Relaxed structures from a DFT study of the reaction Ge2H6(g) + H* → GeH3* + GeH4(g) (exchange with a surface group; the molecule's Ge atom gives one of its own H atoms to the leaving group, and takes the surface's) at a surface Si atom at a step's edge on H-covered Si(001)-2×1 with unrebonded SB steps

They can include metastable forms and reference structures, such as a clean host or a free molecule. Learned potentials proposed many of the starting structures, and made any amorphous part.

A slab (Ge2H106Si204), relaxed in r2SCAN+rVV10 with the first 128 atoms held:
312
Lattice="15.3748 0 0 0 30.7495 0 0 0 27.5" pbc="T T F"
H 1.922 0.789 6
H 5.766 0.789 6
H 9.609 0.789 6
H 13.453 0.789 6
H 1.922 3.055 6
H 5.766 3.055 6
H 9.609 3.055 6
H 13.453 3.055 6
H 1.922 4.633 6
H 5.766 4.633 6
H 9.609 4.633 6
H 13.453 4.633 6
H 1.922 6.899 6
H 5.766 6.899 6
H 9.609 6.899 6
H 13.453 6.899 6
H 1.922 8.476 6
H 5.766 8.476 6
H 9.609 8.476 6
H 13.453 8.476 6
H 1.922 10.742 6
H 5.766 10.742 6
H 9.609 10.742 6
H 13.453 10.742 6
H 1.922 12.32 6
H 5.766 12.32 6
H 9.609 12.32 6
H 13.453 12.32 6
H 1.922 14.586 6
H 5.766 14.586 6
H 9.609 14.586 6
H 13.453 14.586 6
H 1.922 16.164 6
H 5.766 16.164 6
H 9.609 16.164 6
H 13.453 16.164 6
H 1.922 18.43 6
H 5.766 18.43 6
H 9.609 18.43 6
H 13.453 18.43 6
H 1.922 20.007 6
H 5.766 20.007 6
H 9.609 20.007 6
H 13.453 20.007 6
H 1.922 22.273 6
H 5.766 22.273 6
H 9.609 22.273 6
H 13.453 22.273 6
H 1.922 23.851 6
H 5.766 23.851 6
H 9.609 23.851 6
H 13.453 23.851 6
H 1.922 26.117 6
H 5.766 26.117 6
H 9.609 26.117 6
H 13.453 26.117 6
H 1.922 27.695 6
H 5.766 27.695 6
H 9.609 27.695 6
H 13.453 27.695 6
H 1.922 29.961 6
H 5.766 29.961 6
H 9.609 29.961 6
H 13.453 29.961 6
Si 1.922 1.922 6.968
Si 5.766 1.922 6.968
Si 9.609 1.922 6.968
Si 13.453 1.922 6.968
Si 1.922 5.766 6.968
Si 5.766 5.766 6.968
Si 9.609 5.766 6.968
Si 13.453 5.766 6.968
Si 1.922 9.609 6.968
Si 5.766 9.609 6.968
Si 9.609 9.609 6.968
Si 13.453 9.609 6.968
Si 1.922 13.453 6.968
Si 5.766 13.453 6.968
Si 9.609 13.453 6.968
Si 13.453 13.453 6.968
Si 1.922 17.297 6.968
Si 5.766 17.297 6.968
Si 9.609 17.297 6.968
Si 13.453 17.297 6.968
Si 1.922 21.14 6.968
Si 5.766 21.14 6.968
Si 9.609 21.14 6.968
Si 13.453 21.14 6.968
Si 1.922 24.984 6.968
Si 5.766 24.984 6.968
Si 9.609 24.984 6.968
Si 13.453 24.984 6.968
Si 1.922 28.828 6.968
Si 5.766 28.828 6.968
Si 9.609 28.828 6.968
Si 13.453 28.828 6.968
Si 0 1.922 8.327
Si 3.844 1.922 8.327
Si 7.687 1.922 8.327
Si 11.531 1.922 8.327
Si 0 5.766 8.327
Si 3.844 5.766 8.327
Si 7.687 5.766 8.327
Si 11.531 5.766 8.327
Si 0 9.609 8.327
Si 3.844 9.609 8.327
Si 7.687 9.609 8.327
Si 11.531 9.609 8.327
Si 0 13.453 8.327
Si 3.844 13.453 8.327
Si 7.687 13.453 8.327
Si 11.531 13.453 8.327
Si 0 17.297 8.327
Si 3.844 17.297 8.327
Si 7.687 17.297 8.327
Si 11.531 17.297 8.327
Si 0 21.14 8.327
Si 3.844 21.14 8.327
Si 7.687 21.14 8.327
Si 11.531 21.14 8.327
Si 0 24.984 8.327
Si 3.844 24.984 8.327
Si 7.687 24.984 8.327
Si 11.531 24.984 8.327
Si 0 28.828 8.327
Si 3.844 28.828 8.327
Si 7.687 28.828 8.327
Si 11.531 28.828 8.327
Si 0 0.002 9.624
Si 3.844 0.002 9.624
Si 7.688 0.002 9.624
Si 11.531 0.002 9.624
Si 0 7.686 9.624
Si 3.843 7.686 9.624
Si 7.687 7.686 9.625
Si 11.531 7.686 9.624
Si 0 3.844 9.745
Si 3.843 3.843 9.745
Si 7.688 3.844 9.745
Si 11.531 3.844 9.745
Si 3.86 11.513 9.714
Si 7.67 11.513 9.715
Si 11.548 11.513 9.714
Si 15.358 11.514 9.715
Si 3.863 15.372 9.686
Si 7.667 15.372 9.686
Si 11.554 15.372 9.684
Si 15.355 15.371 9.686
Si 3.878 19.218 9.682
Si 7.653 19.218 9.682
Si 11.566 19.218 9.682
Si 15.341 19.218 9.682
Si 3.864 23.065 9.687
Si 7.667 23.065 9.686
Si 11.551 23.065 9.687
Si 15.355 23.065 9.687
Si 3.861 26.923 9.714
Si 7.67 26.923 9.714
Si 11.548 26.923 9.715
Si 15.358 26.923 9.714
Si 1.922 0.021 10.932
Si 5.766 0.006 10.932
Si 9.609 0.021 10.932
Si 13.453 0.006 10.932
Si 1.921 7.666 10.932
Si 5.765 7.682 10.933
Si 9.609 7.669 10.933
Si 13.452 7.681 10.933
Si 1.922 15.328 10.994
Si 9.613 15.333 10.987
Si 1.922 19.218 10.954
Si 9.61 19.219 10.953
Si 1.922 23.109 10.995
Si 9.609 23.109 10.995
Si 1.922 11.444 11.053
Si 9.61 11.444 11.052
Si 5.765 11.517 11.14
Si 13.453 11.518 11.141
Si 5.764 15.385 11.099
Si 13.454 15.385 11.1
Si 5.765 19.218 11.125
Si 13.453 19.218 11.125
Si 5.766 23.051 11.1
Si 13.453 23.051 11.1
Si 5.766 26.918 11.14
Si 13.453 26.919 11.141
Si 1.922 26.993 11.052
Si 9.609 26.994 11.053
Si 1.922 3.843 11.153
Si 5.765 3.843 11.15
Si 9.61 3.844 11.153
Si 13.453 3.844 11.151
Si 1.923 13.384 12.335
Si 9.616 13.39 12.324
Si 1.922 17.286 12.269
Si 9.611 17.287 12.267
Si 1.922 21.149 12.268
Si 9.609 21.15 12.268
Si 1.922 25.054 12.334
Si 9.609 25.054 12.335
Si 1.922 1.831 12.416
Si 5.766 1.825 12.411
Si 9.609 1.831 12.416
Si 13.453 1.826 12.411
Si 1.922 5.856 12.416
Si 5.764 5.861 12.41
Si 9.61 5.856 12.415
Si 13.452 5.862 12.412
Si 1.921 9.487 12.399
Si 5.764 9.503 12.41
Si 9.609 9.49 12.402
Si 13.452 9.502 12.408
Si 1.922 28.949 12.399
Si 5.766 28.934 12.407
Si 9.609 28.95 12.399
Si 13.453 28.935 12.408
Si 5.761 13.48 12.495
Si 13.453 13.481 12.497
Si 5.765 17.293 12.521
Si 13.453 17.293 12.523
Si 5.766 21.141 12.522
Si 13.453 21.141 12.522
Si 5.766 24.955 12.496
Si 13.453 24.955 12.496
Si -0.001 1.21 13.629
Si 3.845 1.21 13.628
Si 7.687 1.21 13.628
Si 11.532 1.21 13.629
Si -0.001 6.477 13.629
Si 3.844 6.476 13.629
Si 7.686 6.474 13.626
Si 11.531 6.478 13.629
Si 0 8.889 13.624
Si 3.841 8.888 13.625
Si 7.687 8.884 13.621
Si 11.531 8.89 13.626
Si 0 29.548 13.624
Si 3.843 29.548 13.623
Si 7.688 29.548 13.624
Si 11.53 29.548 13.624
Si 7.763 13.487 13.749
Si 0.072 13.479 13.769
Si 3.771 13.476 13.773
Si 11.459 13.478 13.77
Si 0.111 17.296 13.762
Si 3.733 17.294 13.763
Si 7.799 17.292 13.758
Si 11.42 17.294 13.762
Si 0.111 21.138 13.761
Si 3.733 21.137 13.761
Si 7.798 21.136 13.761
Si 11.42 21.137 13.761
Si 0.071 24.956 13.769
Si 3.773 24.956 13.769
Si 7.758 24.955 13.769
Si 11.46 24.955 13.769
H 7.798 12.24 14.579
H 0.089 12.262 14.64
H 3.746 12.254 14.637
H 11.438 12.256 14.635
H 0.087 26.173 14.64
H 3.757 26.172 14.641
H 7.775 26.171 14.642
H 11.444 26.172 14.641
H 3.847 1.738 15.025
H 7.684 1.738 15.025
H 11.535 1.739 15.025
H 15.371 1.739 15.025
H 3.847 5.948 15.025
H 7.684 5.948 15.024
H 11.534 5.949 15.026
H 15.372 5.949 15.025
H 0.008 9.419 15.019
H 3.829 9.417 15.021
H 7.693 9.404 15.019
H 11.527 9.419 15.022
Si 0.717 15.386 14.997
Si 3.128 15.385 15
Si 8.403 15.383 14.998
Si 10.814 15.384 15
Si 0.719 19.217 14.979
Si 3.126 19.216 14.979
Si 8.405 19.213 14.977
Si 10.812 19.215 14.979
Si 0.716 23.048 14.996
Si 3.128 23.048 14.996
Si 8.403 23.047 14.996
Si 10.815 23.047 14.996
H 0.008 29.018 15.019
H 3.836 29.018 15.019
H 7.695 29.019 15.019
H 11.523 29.019 15.019
H 5.849 10.904 16.18
H 9.338 10.777 16.405
H 0.179 15.405 16.39
H 3.663 15.406 16.393
H 7.856 15.412 16.386
H 11.351 15.407 16.393
H 0.182 19.218 16.373
H 3.662 19.217 16.373
H 7.868 19.213 16.371
H 11.348 19.216 16.372
H 0.18 23.03 16.389
H 3.663 23.03 16.389
H 7.868 23.03 16.389
H 11.35 23.03 16.389
H 5.959 13.336 16.593
H 9.411 13.171 16.997
Ge 6.37 11.969 17.138
Ge 8.767 11.83 17.348
H 5.701 11.773 18.496
H 9.164 11.472 18.777

A slab (Ge2H106Si204), relaxed in r2SCAN+rVV10 with the first 128 atoms held:
312
Lattice="15.3748 0 0 0 30.7495 0 0 0 27.5" pbc="T T F"
H 1.922 0.789 6
H 5.766 0.789 6
H 9.609 0.789 6
H 13.453 0.789 6
H 1.922 3.055 6
H 5.766 3.055 6
H 9.609 3.055 6
H 13.453 3.055 6
H 1.922 4.633 6
H 5.766 4.633 6
H 9.609 4.633 6
H 13.453 4.633 6
H 1.922 6.899 6
H 5.766 6.899 6
H 9.609 6.899 6
H 13.453 6.899 6
H 1.922 8.476 6
H 5.766 8.476 6
H 9.609 8.476 6
H 13.453 8.476 6
H 1.922 10.742 6
H 5.766 10.742 6
H 9.609 10.742 6
H 13.453 10.742 6
H 1.922 12.32 6
H 5.766 12.32 6
H 9.609 12.32 6
H 13.453 12.32 6
H 1.922 14.586 6
H 5.766 14.586 6
H 9.609 14.586 6
H 13.453 14.586 6
H 1.922 16.164 6
H 5.766 16.164 6
H 9.609 16.164 6
H 13.453 16.164 6
H 1.922 18.43 6
H 5.766 18.43 6
H 9.609 18.43 6
H 13.453 18.43 6
H 1.922 20.007 6
H 5.766 20.007 6
H 9.609 20.007 6
H 13.453 20.007 6
H 1.922 22.273 6
H 5.766 22.273 6
H 9.609 22.273 6
H 13.453 22.273 6
H 1.922 23.851 6
H 5.766 23.851 6
H 9.609 23.851 6
H 13.453 23.851 6
H 1.922 26.117 6
H 5.766 26.117 6
H 9.609 26.117 6
H 13.453 26.117 6
H 1.922 27.695 6
H 5.766 27.695 6
H 9.609 27.695 6
H 13.453 27.695 6
H 1.922 29.961 6
H 5.766 29.961 6
H 9.609 29.961 6
H 13.453 29.961 6
Si 1.922 1.922 6.968
Si 5.766 1.922 6.968
Si 9.609 1.922 6.968
Si 13.453 1.922 6.968
Si 1.922 5.766 6.968
Si 5.766 5.766 6.968
Si 9.609 5.766 6.968
Si 13.453 5.766 6.968
Si 1.922 9.609 6.968
Si 5.766 9.609 6.968
Si 9.609 9.609 6.968
Si 13.453 9.609 6.968
Si 1.922 13.453 6.968
Si 5.766 13.453 6.968
Si 9.609 13.453 6.968
Si 13.453 13.453 6.968
Si 1.922 17.297 6.968
Si 5.766 17.297 6.968
Si 9.609 17.297 6.968
Si 13.453 17.297 6.968
Si 1.922 21.14 6.968
Si 5.766 21.14 6.968
Si 9.609 21.14 6.968
Si 13.453 21.14 6.968
Si 1.922 24.984 6.968
Si 5.766 24.984 6.968
Si 9.609 24.984 6.968
Si 13.453 24.984 6.968
Si 1.922 28.828 6.968
Si 5.766 28.828 6.968
Si 9.609 28.828 6.968
Si 13.453 28.828 6.968
Si 0 1.922 8.327
Si 3.844 1.922 8.327
Si 7.687 1.922 8.327
Si 11.531 1.922 8.327
Si 0 5.766 8.327
Si 3.844 5.766 8.327
Si 7.687 5.766 8.327
Si 11.531 5.766 8.327
Si 0 9.609 8.327
Si 3.844 9.609 8.327
Si 7.687 9.609 8.327
Si 11.531 9.609 8.327
Si 0 13.453 8.327
Si 3.844 13.453 8.327
Si 7.687 13.453 8.327
Si 11.531 13.453 8.327
Si 0 17.297 8.327
Si 3.844 17.297 8.327
Si 7.687 17.297 8.327
Si 11.531 17.297 8.327
Si 0 21.14 8.327
Si 3.844 21.14 8.327
Si 7.687 21.14 8.327
Si 11.531 21.14 8.327
Si 0 24.984 8.327
Si 3.844 24.984 8.327
Si 7.687 24.984 8.327
Si 11.531 24.984 8.327
Si 0 28.828 8.327
Si 3.844 28.828 8.327
Si 7.687 28.828 8.327
Si 11.531 28.828 8.327
Si 0 0.002 9.624
Si 3.844 0.002 9.624
Si 7.687 0.002 9.624
Si 11.531 0.002 9.624
Si 3.846 7.686 9.626
Si 7.685 7.686 9.626
Si 11.533 7.685 9.622
Si 15.373 7.685 9.622
Si 0.001 3.844 9.745
Si 3.844 3.844 9.746
Si 7.688 3.844 9.746
Si 11.531 3.844 9.745
Si 3.862 11.513 9.715
Si 7.67 11.513 9.715
Si 11.549 11.514 9.713
Si 15.357 11.514 9.713
Si 3.865 15.371 9.687
Si 7.666 15.371 9.687
Si 11.552 15.372 9.686
Si 15.353 15.372 9.685
Si 3.878 19.218 9.682
Si 7.653 19.218 9.682
Si 11.565 19.218 9.682
Si 15.341 19.218 9.682
Si 3.864 23.065 9.686
Si 7.667 23.065 9.687
Si 11.551 23.065 9.686
Si 15.355 23.065 9.687
Si 3.861 26.923 9.715
Si 7.67 26.923 9.715
Si 11.548 26.923 9.715
Si 15.358 26.923 9.715
Si 1.922 0.021 10.932
Si 5.766 0.007 10.933
Si 9.609 0.021 10.932
Si 13.453 0.007 10.932
Si 1.92 7.666 10.926
Si 5.766 7.683 10.942
Si 9.611 7.665 10.926
Si 13.453 7.68 10.933
Si 1.921 11.446 11.048
Si 9.61 11.445 11.049
Si 1.921 15.33 10.991
Si 9.61 15.33 10.992
Si 1.922 19.218 10.954
Si 9.609 19.218 10.954
Si 1.922 23.109 10.995
Si 9.609 23.109 10.995
Si 5.766 11.516 11.144
Si 13.453 11.518 11.14
Si 5.765 15.382 11.104
Si 13.453 15.385 11.1
Si 5.765 19.217 11.126
Si 13.453 19.218 11.125
Si 5.766 23.05 11.1
Si 13.453 23.051 11.1
Si 5.765 26.919 11.14
Si 13.453 26.919 11.14
Si 1.922 26.994 11.052
Si 9.609 26.994 11.052
Si 1.922 3.844 11.153
Si 5.766 3.846 11.154
Si 9.61 3.843 11.152
Si 13.453 3.844 11.152
Si 1.919 13.386 12.329
Si 9.611 13.385 12.33
Si 1.922 17.287 12.268
Si 9.609 17.286 12.269
Si 9.609 21.15 12.268
Si 1.922 21.15 12.268
Si 1.922 25.055 12.335
Si 9.609 25.054 12.334
Si 1.922 1.831 12.417
Si 5.766 1.826 12.412
Si 9.61 1.831 12.416
Si 13.453 1.825 12.411
Si 1.921 5.858 12.412
Si 5.766 5.863 12.421
Si 9.612 5.857 12.411
Si 13.454 5.862 12.414
Si 1.918 9.488 12.388
Si 5.766 9.505 12.421
Si 9.613 9.487 12.389
Si 13.453 9.502 12.408
Si 1.922 28.949 12.399
Si 5.766 28.935 12.408
Si 9.609 28.95 12.399
Si 13.453 28.935 12.408
Si 5.765 13.476 12.502
Si 13.452 13.48 12.496
Si 5.765 17.292 12.523
Si 13.452 17.294 12.522
Si 5.765 21.141 12.522
Si 13.453 21.142 12.522
Si 5.766 24.955 12.496
Si 13.453 24.955 12.496
Si -0.001 1.21 13.629
Si 3.845 1.21 13.629
Si 7.687 1.21 13.629
Si 11.532 1.21 13.628
Si 0.002 6.479 13.629
Si 3.838 6.477 13.631
Si 7.694 6.476 13.631
Si 11.531 6.478 13.628
Si 0.002 8.891 13.621
Si 3.832 8.89 13.619
Si 7.7 8.889 13.621
Si 11.529 8.889 13.622
Si 0.001 29.548 13.624
Si 3.843 29.548 13.624
Si 7.688 29.548 13.624
Si 11.531 29.548 13.624
Si 0.071 13.48 13.766
Si 3.766 13.477 13.766
Si 7.764 13.475 13.767
Si 11.459 13.479 13.767
Si 0.11 17.297 13.761
Si 3.732 17.295 13.762
Si 7.798 17.294 13.763
Si 11.42 17.296 13.762
Si 0.111 21.139 13.761
Si 3.733 21.138 13.761
Si 7.798 21.137 13.761
Si 11.42 21.138 13.761
Si 0.071 24.956 13.769
Si 3.773 24.956 13.769
Si 7.758 24.956 13.769
Si 11.46 24.956 13.769
H 0.091 12.261 14.636
H 3.724 12.256 14.629
H 7.801 12.254 14.63
H 11.439 12.261 14.637
H 0.087 26.173 14.641
H 3.757 26.173 14.641
H 7.774 26.172 14.641
H 11.444 26.173 14.641
H 3.847 1.738 15.025
H 7.684 1.739 15.025
H 11.534 1.738 15.025
H 15.372 1.739 15.025
H 3.825 5.946 15.026
H 7.708 5.942 15.025
H 0.008 5.955 15.028
H 11.529 5.95 15.024
H 0.013 9.424 15.015
H 3.789 9.435 15.007
H 7.744 9.427 15.012
H 11.516 9.421 15.016
Si 0.715 15.386 14.996
Si 3.126 15.384 14.997
Si 8.404 15.383 14.997
Si 10.816 15.385 14.997
Si 0.718 19.218 14.979
Si 3.125 19.217 14.979
Si 8.406 19.216 14.98
Si 10.813 19.217 14.98
Si 0.716 23.049 14.996
Si 3.128 23.048 14.996
Si 8.403 23.048 14.996
Si 10.815 23.048 14.996
H 0.008 29.018 15.019
H 3.836 29.019 15.019
H 7.696 29.019 15.019
H 11.524 29.018 15.019
H 5.633 11.295 15.921
H 5.844 7.649 16.044
H 0.177 15.404 16.388
H 3.662 15.401 16.39
H 7.868 15.398 16.39
H 11.352 15.403 16.389
H 0.181 19.218 16.372
H 3.662 19.218 16.373
H 7.869 19.217 16.373
H 11.35 19.218 16.373
H 0.18 23.031 16.389
H 3.663 23.031 16.389
H 7.867 23.031 16.389
H 11.351 23.03 16.389
Ge 5.44 8.351 17.338
Ge 6.045 10.675 17.251
H 7.554 10.835 17.408
H 3.937 8.18 17.521
H 5.358 11.44 18.378
H 6.157 7.666 18.498

A slab (Ge2H106Si204), relaxed in r2SCAN+rVV10 with the first 128 atoms held:
312
Lattice="15.3748 0 0 0 30.7495 0 0 0 27.5" pbc="T T F"
H 1.922 0.789 6
H 5.766 0.789 6
H 9.609 0.789 6
H 13.453 0.789 6
H 1.922 3.055 6
H 5.766 3.055 6
H 9.609 3.055 6
H 13.453 3.055 6
H 1.922 4.633 6
H 5.766 4.633 6
H 9.609 4.633 6
H 13.453 4.633 6
H 1.922 6.899 6
H 5.766 6.899 6
H 9.609 6.899 6
H 13.453 6.899 6
H 1.922 8.476 6
H 5.766 8.476 6
H 9.609 8.476 6
H 13.453 8.476 6
H 1.922 10.742 6
H 5.766 10.742 6
H 9.609 10.742 6
H 13.453 10.742 6
H 1.922 12.32 6
H 5.766 12.32 6
H 9.609 12.32 6
H 13.453 12.32 6
H 1.922 14.586 6
H 5.766 14.586 6
H 9.609 14.586 6
H 13.453 14.586 6
H 1.922 16.164 6
H 5.766 16.164 6
H 9.609 16.164 6
H 13.453 16.164 6
H 1.922 18.43 6
H 5.766 18.43 6
H 9.609 18.43 6
H 13.453 18.43 6
H 1.922 20.007 6
H 5.766 20.007 6
H 9.609 20.007 6
H 13.453 20.007 6
H 1.922 22.273 6
H 5.766 22.273 6
H 9.609 22.273 6
H 13.453 22.273 6
H 1.922 23.851 6
H 5.766 23.851 6
H 9.609 23.851 6
H 13.453 23.851 6
H 1.922 26.117 6
H 5.766 26.117 6
H 9.609 26.117 6
H 13.453 26.117 6
H 1.922 27.695 6
H 5.766 27.695 6
H 9.609 27.695 6
H 13.453 27.695 6
H 1.922 29.961 6
H 5.766 29.961 6
H 9.609 29.961 6
H 13.453 29.961 6
Si 1.922 1.922 6.968
Si 5.766 1.922 6.968
Si 9.609 1.922 6.968
Si 13.453 1.922 6.968
Si 1.922 5.766 6.968
Si 5.766 5.766 6.968
Si 9.609 5.766 6.968
Si 13.453 5.766 6.968
Si 1.922 9.609 6.968
Si 5.766 9.609 6.968
Si 9.609 9.609 6.968
Si 13.453 9.609 6.968
Si 1.922 13.453 6.968
Si 5.766 13.453 6.968
Si 9.609 13.453 6.968
Si 13.453 13.453 6.968
Si 1.922 17.297 6.968
Si 5.766 17.297 6.968
Si 9.609 17.297 6.968
Si 13.453 17.297 6.968
Si 1.922 21.14 6.968
Si 5.766 21.14 6.968
Si 9.609 21.14 6.968
Si 13.453 21.14 6.968
Si 1.922 24.984 6.968
Si 5.766 24.984 6.968
Si 9.609 24.984 6.968
Si 13.453 24.984 6.968
Si 1.922 28.828 6.968
Si 5.766 28.828 6.968
Si 9.609 28.828 6.968
Si 13.453 28.828 6.968
Si 0 1.922 8.327
Si 3.844 1.922 8.327
Si 7.687 1.922 8.327
Si 11.531 1.922 8.327
Si 0 5.766 8.327
Si 3.844 5.766 8.327
Si 7.687 5.766 8.327
Si 11.531 5.766 8.327
Si 0 9.609 8.327
Si 3.844 9.609 8.327
Si 7.687 9.609 8.327
Si 11.531 9.609 8.327
Si 0 13.453 8.327
Si 3.844 13.453 8.327
Si 7.687 13.453 8.327
Si 11.531 13.453 8.327
Si 0 17.297 8.327
Si 3.844 17.297 8.327
Si 7.687 17.297 8.327
Si 11.531 17.297 8.327
Si 0 21.14 8.327
Si 3.844 21.14 8.327
Si 7.687 21.14 8.327
Si 11.531 21.14 8.327
Si 0 24.984 8.327
Si 3.844 24.984 8.327
Si 7.687 24.984 8.327
Si 11.531 24.984 8.327
Si 0 28.828 8.327
Si 3.844 28.828 8.327
Si 7.687 28.828 8.327
Si 11.531 28.828 8.327
Si 0 0.002 9.624
Si 3.844 0.002 9.624
Si 7.688 0.002 9.624
Si 11.531 0.002 9.624
Si 0 7.686 9.625
Si 3.844 7.686 9.625
Si 7.687 7.686 9.625
Si 11.531 7.686 9.625
Si 0.001 3.844 9.745
Si 3.843 3.844 9.746
Si 7.688 3.844 9.746
Si 11.53 3.844 9.746
Si 3.861 11.514 9.715
Si 7.67 11.514 9.715
Si 11.548 11.513 9.714
Si 15.358 11.513 9.714
Si 3.865 15.371 9.687
Si 7.666 15.371 9.687
Si 11.553 15.372 9.685
Si 15.354 15.372 9.685
Si 3.878 19.218 9.682
Si 7.653 19.218 9.682
Si 11.565 19.219 9.682
Si 15.341 19.219 9.682
Si 3.864 23.065 9.687
Si 7.667 23.065 9.687
Si 11.551 23.065 9.687
Si 15.355 23.065 9.687
Si 3.861 26.923 9.715
Si 7.67 26.923 9.714
Si 11.548 26.923 9.715
Si 15.358 26.923 9.715
Si 1.922 0.021 10.932
Si 5.766 0.006 10.932
Si 9.609 0.021 10.932
Si 13.453 0.007 10.932
Si 1.922 7.667 10.933
Si 5.766 7.681 10.933
Si 9.609 7.668 10.933
Si 13.453 7.681 10.932
Si 1.921 15.33 10.991
Si 9.611 15.331 10.99
Si 1.922 19.219 10.953
Si 9.609 19.219 10.953
Si 1.922 23.109 10.995
Si 9.609 23.109 10.995
Si 1.922 11.444 11.052
Si 9.609 11.444 11.052
Si 5.766 11.517 11.141
Si 13.453 11.517 11.139
Si 5.765 15.38 11.104
Si 13.453 15.386 11.099
Si 5.766 19.217 11.126
Si 13.453 19.219 11.124
Si 5.766 23.05 11.1
Si 13.453 23.051 11.1
Si 5.766 26.918 11.14
Si 13.453 26.919 11.14
Si 1.922 26.994 11.053
Si 9.609 26.994 11.052
Si 1.922 3.844 11.154
Si 5.766 3.844 11.152
Si 9.609 3.844 11.154
Si 13.453 3.844 11.151
Si 1.92 13.386 12.329
Si 9.611 13.388 12.328
Si 1.921 17.287 12.266
Si 9.61 17.287 12.267
Si 1.922 21.15 12.268
Si 9.609 21.15 12.268
Si 1.922 25.055 12.335
Si 9.609 25.055 12.335
Si 1.922 1.831 12.416
Si 5.766 1.826 12.411
Si 9.609 1.832 12.416
Si 13.453 1.826 12.411
Si 1.922 5.857 12.417
Si 5.766 5.862 12.412
Si 9.609 5.858 12.417
Si 13.453 5.862 12.411
Si 1.922 9.489 12.4
Si 5.765 9.502 12.408
Si 9.609 9.49 12.401
Si 13.453 9.502 12.408
Si 1.922 28.949 12.399
Si 5.766 28.935 12.408
Si 9.609 28.95 12.399
Si 13.453 28.935 12.407
Si 5.766 13.475 12.505
Si 13.452 13.48 12.494
Si 5.766 17.291 12.523
Si 13.453 17.296 12.52
Si 5.766 21.141 12.522
Si 13.453 21.142 12.522
Si 5.766 24.955 12.496
Si 13.453 24.956 12.496
Si -0.001 1.21 13.628
Si 3.845 1.21 13.628
Si 7.687 1.21 13.628
Si 11.532 1.21 13.628
Si -0.001 6.477 13.629
Si 3.844 6.478 13.63
Si 7.687 6.479 13.63
Si 11.532 6.478 13.629
Si 0 8.889 13.624
Si 3.843 8.89 13.625
Si 7.687 8.891 13.626
Si 11.531 8.889 13.624
Si 0.001 29.548 13.624
Si 3.844 29.548 13.624
Si 7.688 29.548 13.624
Si 11.531 29.548 13.624
Si 0.07 13.48 13.764
Si 3.765 13.473 13.769
Si 7.766 13.474 13.769
Si 11.46 13.48 13.765
Si 0.11 17.299 13.759
Si 3.732 17.295 13.76
Si 7.8 17.293 13.761
Si 11.422 17.298 13.76
Si 0.111 21.139 13.761
Si 3.733 21.137 13.762
Si 7.798 21.137 13.762
Si 11.42 21.139 13.761
Si 0.071 24.957 13.769
Si 3.773 24.956 13.769
Si 7.758 24.956 13.769
Si 11.46 24.957 13.769
H 3.724 12.249 14.629
H 7.809 12.245 14.621
H 0.09 12.263 14.636
H 11.44 12.262 14.637
H 0.088 26.174 14.641
H 3.757 26.172 14.642
H 7.774 26.172 14.641
H 11.443 26.174 14.641
H 3.847 1.738 15.025
H 7.684 1.738 15.025
H 11.534 1.738 15.025
H 15.371 1.738 15.025
H 3.847 5.949 15.026
H 7.685 5.949 15.026
H 11.534 5.949 15.025
H 15.371 5.949 15.025
H 0.007 9.419 15.019
H 3.837 9.421 15.021
H 7.692 9.423 15.021
H 11.525 9.419 15.02
Si 0.71 15.387 14.992
Si 3.119 15.384 14.991
Si 8.41 15.384 14.996
Si 10.82 15.387 14.994
Si 0.718 19.218 14.979
Si 3.126 19.215 14.98
Si 8.406 19.215 14.979
Si 10.813 19.218 14.979
Si 0.716 23.049 14.996
Si 3.128 23.048 14.996
Si 8.404 23.048 14.996
Si 10.815 23.049 14.996
H 0.008 29.018 15.019
H 3.837 29.018 15.019
H 7.696 29.019 15.019
H 11.523 29.019 15.019
H 5.73 13.48 16.015
H 0.176 15.406 16.386
H 3.648 15.412 16.387
H 7.88 15.419 16.391
H 11.356 15.405 16.387
H 0.181 19.217 16.372
H 3.662 19.211 16.373
H 7.869 19.214 16.372
H 11.35 19.217 16.372
H 0.18 23.031 16.389
H 3.663 23.031 16.389
H 7.868 23.03 16.389
H 11.351 23.031 16.389
Ge 5.994 13.022 17.447
H 7.493 12.779 17.59
H 5.259 11.702 17.664
H 5.699 16.077 18.542
Ge 5.239 14.696 18.993
H 3.718 14.693 19.077
H 5.802 14.423 20.383
